Relaxed structures: BaPtTeS6

The Te and Pt atoms of BaPtTeS6 were arranged in different patterns on the sites that they share. All patterns used one cell of 18 atoms with 4 of these sites, and the atoms and the lattice relaxed.

BaPtTeS6 (P312), relaxed in MS0 (VASP):
{"group": "P312", "cell": {"a": 6.301, "c": 6.962}, "sites": [["Ba", "1a", 0, 0, 0], ["Pt", "1d", "1/3", "2/3", 0.5], ["S", "6l", 0.0136, 0.386, 0.7008], ["Te", "1f", "2/3", "1/3", 0.5]]}

BaPtTeS6 (P-31c), relaxed in PBEsol (VASP):
{"group": "P-31c", "cell": {"a": 6.249, "c": 13.762}, "sites": [["Ba", "2b", 0, 0, 0], ["Pt", "2c", "1/3", "2/3", 0.25], ["S", "12i", 0.0145, 0.3847, 0.3525], ["Te", "2d", "1/3", "2/3", 0.75]]}

BaPtTeS6 (P-31c), relaxed in MS0 (VASP):
{"group": "P-31c", "cell": {"a": 6.301, "c": 13.924}, "sites": [["Ba", "2b", 0, 0, 0], ["Pt", "2c", "1/3", "2/3", 0.25], ["S", "12i", 0.0135, 0.386, 0.3504], ["Te", "2d", "1/3", "2/3", 0.75]]}

BaPtTeS6 (P-31m), unstable to distortion according to a learned potential, relaxed in PBEsol (VASP):
{"group": "P-31m", "cell": {"a": 6.302, "c": 13.536}, "sites": [["Ba", "2e", 0, 0, 0.2611], ["Pt", "2d", "1/3", "2/3", 0.5], ["S", "6k", 0, 0.388, 0.5982], ["S", "6k", 0, 0.3988, 0.1214], ["Te", "2c", "1/3", "2/3", 0]]}

BaPtTeS6 (P-31m), unstable to distortion according to a learned potential, relaxed in MS0 (VASP):
{"group": "P-31m", "cell": {"a": 6.329, "c": 13.953}, "sites": [["Ba", "2e", 0, 0, 0.2676], ["Pt", "2d", "1/3", "2/3", 0.5], ["S", "6k", 0, 0.3859, 0.1143], ["S", "6k", 0, 0.3886, 0.595], ["Te", "2c", "1/3", "2/3", 0]]}
